Relaxed structures: amorphous Zn56Sn24Ga20 oxide

A learned potential made each cell by melting and quenching, and DFT then relaxed it at 0 K.

A cell of the glass, with its volume free (Ga8O55Sn10Zn23), relaxed in r2SCAN+rVV10:
96
Lattice="10.4536 0 0 0 10.4536 0 0 0 10.4536" pbc="T T T"
O 7.685 3.748 0.048
O 5.227 5.141 0.042
O 4.868 2.273 0.288
Zn 3.626 5.918 0.597
Sn 5.846 8.374 0.676
Ga 6.032 3.655 0.812
Zn 2.451 8.593 0.843
Sn 0.62 0.459 0.907
O 7.17 1.24 0.91
O 2.15 1.812 0.912
O 1.918 6.681 0.908
O 9.268 6.724 0.854
O 9.981 9.202 1.041
Zn 8.72 2.48 1.063
Sn 0.462 5.543 1.73
O 7.448 8.87 1.712
Zn 3.842 1.288 1.779
O 4.708 9.85 1.893
O 9.963 1.494 2.21
O 5.048 7.177 2.169
O 1.829 9.839 2.287
O 9.603 4.135 2.367
Ga 8.873 7.911 2.413
Zn 7.001 0.198 2.456
O 6.484 4.254 2.553
O 1.824 4.414 2.781
O 0.034 7.027 3.102
Zn 0.638 2.9 3.184
Ga 5.897 5.996 3.301
O 4.406 2.178 3.365
O 7.699 6.682 3.483
Sn 0.966 8.703 3.666
Sn 4.553 8.866 3.678
Zn 8.579 4.928 3.759
O 2.808 7.841 3.843
O 7.459 1.548 3.906
O 9.471 9.325 3.888
Zn 9.37 0.922 4.091
O 6.425 9.616 4.122
Sn 6.077 3.055 4.185
Zn 2.941 4.57 4.276
O 4.894 4.768 4.439
O 0.644 1.605 4.639
O 5.363 7.296 4.815
Zn 3.486 1.542 4.952
Zn 7.239 7.945 4.963
O 9.961 5.03 5.127
O 3.6 10.045 5.182
O 7.466 4.127 5.324
Ga 6.765 0.423 5.503
O 2.631 3.148 5.73
O 0.813 8.223 5.682
O 5.525 1.835 5.753
Zn 2.827 7.988 5.818
O 2.805 5.927 5.943
Zn 0.689 6.295 5.864
Zn 4.984 5.853 6.108
Zn 9.592 9.193 6.134
O 8.509 0.434 6.17
Zn 0.997 1.945 6.48
O 8.199 7.871 6.585
Sn 8.976 4.439 6.729
O 6.005 9.696 6.782
Zn 4.207 10.261 7.141
O 0.365 0.137 7.381
O 9.757 2.73 7.436
Sn 2.665 4.401 7.372
Zn 5.525 2.564 7.546
O 4.786 4.345 7.474
O 0.594 5.128 7.48
O 2.907 8.714 7.645
O 5.432 7.037 7.764
Sn 8.945 0.987 8.138
Sn 6.947 8.52 8.064
O 7.953 5.25 8.184
O 1.981 2.773 8.34
O 4.383 1.197 8.403
O 7.093 1.744 8.433
Ga 1.228 9.324 8.392
Ga 3.821 7.393 8.584
Zn 6.081 5.309 8.755
O 2.853 5.844 8.837
O 8.518 9.605 8.843
O 0.155 7.884 8.861
Zn 0.919 6.175 9.18
Zn 0.348 3.155 9.293
O 5.845 9.646 9.567
Zn 3.064 1.769 9.655
O 7.303 7.443 9.785
Ga 6.074 1.03 9.854
O 9.937 1.507 9.9
O 1.883 9.984 9.969
Zn 8.571 5.352 10.107
Ga 9.191 8.293 10.095
O 0.158 4.75 10.274
O 4.041 7.851 10.329

A cell of the glass, with its volume free (Ga8O55Sn10Zn23), relaxed in r2SCAN+rVV10:
96
Lattice="10.5318 0 0 0 10.5318 0 0 0 10.5318" pbc="T T T"
O 8.937 10.495 0.029
Zn 1.554 3.611 0.09
O 3.164 5.01 0.082
Ga 9.212 4.437 0.302
Ga 10.148 1.383 0.532
O 8.736 2.709 0.749
O 5.819 4.072 0.933
O 0.335 4.887 1.037
O 8.089 5.794 0.977
O 7.049 8.626 1.126
O 4.081 9.959 1.095
Sn 2.597 0.83 1.164
O 1.143 2.233 1.438
Sn 5.826 2.134 1.666
Zn 3.837 5.942 1.673
Zn 0.799 6.985 1.792
Ga 8.324 9.86 1.821
O 2.682 7.423 2.08
O 7.089 0.806 2.221
O 10.018 8.52 2.215
O 3.894 1.96 2.318
O 5.545 6.377 2.373
O 9.741 0.614 2.461
Sn 6.99 5.032 2.541
Ga 3.494 8.936 2.593
Zn 0.318 4.275 2.936
O 2.146 10.247 2.901
Zn 8.549 2.051 3.038
Zn 6.365 8.027 2.995
O 8.813 3.991 3.246
O 3.288 4.809 3.206
O 6.14 3.3 3.342
Sn 0.305 9.842 3.55
Ga 3.1 3.023 3.597
O 0.376 6.128 3.638
O 7.883 9.15 3.636
Zn 9.156 7.405 3.724
O 4.854 8.958 3.802
O 7.566 6.377 3.973
O 1.331 2.933 4.05
O 7.824 1.607 4.84
Ga 3.744 5.2 4.939
O 10.358 8.389 4.984
Zn 7.091 10.234 4.98
O 0.316 0.408 5.215
O 4.12 3.266 5.232
Zn 8.968 4.223 5.196
Sn 6.041 2.518 5.258
Zn 4.365 8.206 5.468
Ga 0.875 2.091 5.604
Sn 0.878 6.647 5.587
O 2.437 8.029 5.604
Zn 6.961 6.04 5.726
O 4.941 6.234 5.812
O 5.542 0.693 5.874
O 2.197 5.127 5.937
O 7.082 4.049 5.955
O 9.53 5.855 6.073
O 9.901 2.888 6.346
Zn 10.076 9.592 6.487
Zn 8.5 1.461 6.723
O 8.233 10.033 6.672
O 2.043 2.094 7.035
O 5.555 8.442 7.047
Zn 2.834 3.856 7.289
Zn 2.237 8.696 7.445
O 0.694 7.067 7.643
Zn 5.031 10.441 7.579
O 7.047 6.064 7.679
Zn 9.274 6.474 7.94
Zn 7.383 4.136 7.985
Sn 5.134 6.64 7.999
Zn 7.369 8.936 7.985
Zn 10.301 3.521 8.131
O 0.561 9.804 8.064
O 7.559 2.279 8.162
O 4.63 4.453 8.155
O 3.241 10.218 8.172
O 3.28 7.206 8.419
Sn 1.716 0.871 8.663
O 1.473 4.399 8.693
O 9.087 4.768 9.004
O 6.288 10.125 9.062
Sn 1.755 6.279 9.248
O 8.595 7.891 9.154
O 0.155 2.026 9.293
Zn 7.449 1.076 9.643
Zn 10.275 9.059 9.797
Sn 4.512 3.586 9.945
O 5.686 7.207 9.868
O 2.969 2.164 9.961
O 5.572 1.851 10.239
O 0.712 7.431 10.408
Ga 7.445 7.233 10.487
Zn 5.389 9.192 10.47
O 1.231 10.498 10.522

A cell of the glass, with its volume free (Ga10O59Sn10Zn24), relaxed in r2SCAN+rVV10:
103
Lattice="10.7971 0 0 0 10.7971 0 0 0 10.7971" pbc="T T T"
O 0.637 5.707 0.431
Zn 4.385 4.21 0.494
O 5.241 10.736 0.451
Ga 4.273 1.518 0.607
O 10.241 0.238 0.729
O 2.672 0.603 0.803
O 6.223 5.376 0.855
O 7.811 2.045 1.161
O 10.417 3.297 1.254
Sn 3.684 9.613 1.324
Ga 5.965 7.213 1.397
Zn 0.415 7.758 1.355
Ga 1.104 0.076 1.594
O 4.937 2.777 1.812
O 2.615 4.256 1.856
O 1.746 9.181 1.897
Sn 9.556 1.645 2.027
Ga 8.028 5.422 1.959
Zn 3.2 6.231 2.043
O 4.371 7.829 2.011
Sn 0.717 4.692 2.34
O 7.54 7.227 2.308
Zn 6.679 2.544 2.71
O 1.392 6.581 2.841
O 0.535 1.183 2.918
O 9.652 5.327 2.865
O 10.097 8.388 2.9
O 4.161 10.478 3.065
Zn 3.839 3.616 3.236
O 7.268 4.364 3.35
O 4.51 5.522 3.419
Ga 8.327 8.369 3.582
O 7.639 10.085 3.665
O 8.869 2.173 3.798
Ga 5.745 10.213 4.065
O 6.128 1.403 4.214
O 0.796 3.9 4.212
Zn 9.155 4.026 4.324
Zn 4.129 7.207 4.44
Sn 0.504 7.691 4.352
Zn 1.395 2.087 4.468
O 5.652 8.389 4.541
Zn 6.013 5.156 4.569
Zn 2.958 10.158 4.569
O 2.445 8.293 4.791
Zn 8.06 0.86 4.949
O 3.398 2.808 4.9
O 8.799 7.357 5.082
O 1.731 0.522 5.443
Zn 2.22 4.513 5.59
O 10.643 9.11 5.681
O 4.658 10.618 5.686
Sn 5.001 1.853 5.875
O 0.737 6.387 5.871
O 3.498 5.965 6.008
O 5.676 3.774 6.242
O 6.142 6.306 6.181
O 8.889 4.288 6.277
Zn 8.013 6.037 6.359
Zn 6.075 8.351 6.438
O 9.626 0.988 6.517
O 7.645 9.542 6.56
Zn 2.268 7.442 6.668
Ga 9.169 8.469 6.666
O 7.01 1.473 6.768
Zn 10.647 5.017 6.872
Sn 0.589 10.59 6.877
O 1.169 3.436 6.955
Ga 4.792 5.199 7.164
Zn 7.425 3.317 7.27
Zn 3.837 10.266 7.481
Ga 8.188 0.198 7.562
O 3.967 1.431 7.594
Zn 10.47 2.387 7.619
O 2.085 9.363 7.557
O 8.71 7.101 7.843
O 5.162 8.945 8.149
O 9.902 9.738 8.096
O 3.325 4.445 8.201
O 1.108 1.097 8.387
Sn 2.576 2.544 8.504
O 2.587 7.067 8.592
O 0.085 5.527 8.749
O 5.608 5.983 8.745
O 6.816 3.533 9.116
O 9.381 2.771 9.151
O 7.813 0.158 9.408
Zn 9.734 7.034 9.414
Zn 1.591 8.755 9.357
Sn 4.473 7.506 9.46
Sn 2.056 5.401 9.579
Zn 6.24 9.888 9.827
O 1.394 3.515 9.884
Ga 6.874 5.173 9.885
Zn 7.687 2.065 10.045
Zn 9.717 10.142 9.964
O 3.975 2.699 10.064
Sn 10.253 4.165 10.241
O 10.745 8.383 10.337
O 3.283 8.903 10.291
O 6.125 8.041 10.551
O 8.632 5.456 10.668
O 3.62 5.99 10.778

A cell of the glass, with its volume free (Ga8O56Sn10Zn24), relaxed in r2SCAN+rVV10:
98
Lattice="10.7499 0 0 0 10.7499 0 0 0 10.7499" pbc="T T T"
O 6.2 4.463 0.085
O 0.773 6.725 0.143
Zn 5.209 0.546 0.34
Sn 2.406 2.838 0.352
Zn 7.84 3.171 0.54
O 8.848 4.861 0.513
O 1.402 9.641 0.666
O 3.957 6.823 0.756
O 9.534 10.114 0.781
O 4.585 9.615 1.042
Sn 0.308 0.555 1.23
Zn 4.529 4.906 1.168
Sn 7.867 0.259 1.436
O 9.356 1.921 1.357
O 6.45 1.777 1.482
Zn 2.089 6.305 1.454
Ga 5.546 8.056 1.498
O 2.56 4.365 1.821
O 6.862 6.622 1.844
Zn 2.903 9.555 1.84
O 2.089 1.505 1.906
O 7.136 9.243 2.051
Zn 8.605 7.637 2.152
O 4.972 4.611 3.024
O 10.05 8.632 3.104
Ga 9.213 2.29 3.192
Zn 6.012 2.941 3.166
O 9.457 6.133 3.241
O 0.136 0.617 3.324
O 7.839 3.591 3.299
O 1.893 6.697 3.417
O 5.077 7.804 3.361
O 8.285 0.642 3.476
Zn 3.055 5.019 3.615
Ga 1.969 0.932 3.732
Zn 6.047 6.093 3.663
O 2.585 9.959 3.655
Zn 6.466 9.29 3.84
Sn 0.142 7.143 4.283
O 10.218 3.243 4.369
Sn 9.593 10.072 4.44
Zn 3.776 8.719 4.519
Sn 8.812 4.815 4.655
O 5.419 2.497 4.976
O 2.364 2.028 5.098
O 5.229 10.002 5.109
O 7.172 5.922 5.245
O 7.898 9.251 5.204
O 3.518 4.878 5.483
O 0.04 8.728 5.636
Ga 3.833 3.042 5.673
O 10.342 5.774 5.689
O 10.171 0.448 6.035
Zn 9.919 2.338 6.076
O 3.376 7.879 6.186
Zn 6.718 2.558 6.329
O 8.368 3.585 6.351
Sn 6.477 9.906 6.627
Ga 3.323 6.166 6.793
O 7.392 0.873 7.041
Zn 7.124 6.659 6.99
Zn 1.849 1.728 7.063
Zn 0.372 4.898 7.243
Zn 3.361 9.357 7.39
Sn 10.66 9.771 7.426
O 3.499 2.746 7.466
O 0.369 2.897 7.476
O 1.782 10.618 7.716
O 1.908 5.799 7.83
O 7.051 8.374 7.754
O 4.922 10.38 7.884
Zn 8.461 4.154 8.225
O 6.067 2.746 8.271
O 4.557 6.143 8.291
Zn 4.555 1.416 8.384
O 7.073 5.49 8.616
O 9.146 10.309 8.647
O 9.906 5.316 8.697
Ga 7.951 0.966 8.805
O 0.161 8.409 8.785
Sn 5.251 4.361 8.996
Zn 1.545 7.165 9.043
O 3.035 8.535 9.206
Zn 10.595 2.545 9.316
O 8.627 2.554 9.427
Zn 7.775 8.943 9.517
Ga 4.368 7.434 9.744
Zn 2.316 10.449 9.772
O 7.032 0.072 10.226
O 1.003 1.27 10.213
O 3.649 1.254 10.199
O 3.694 4.084 10.197
O 6.102 7.743 10.3
Ga 10.452 5.273 10.446
O 0.737 3.772 10.542
Sn 7.414 6.13 10.661
O 8.72 7.67 10.746
Zn 10.525 8.534 10.721
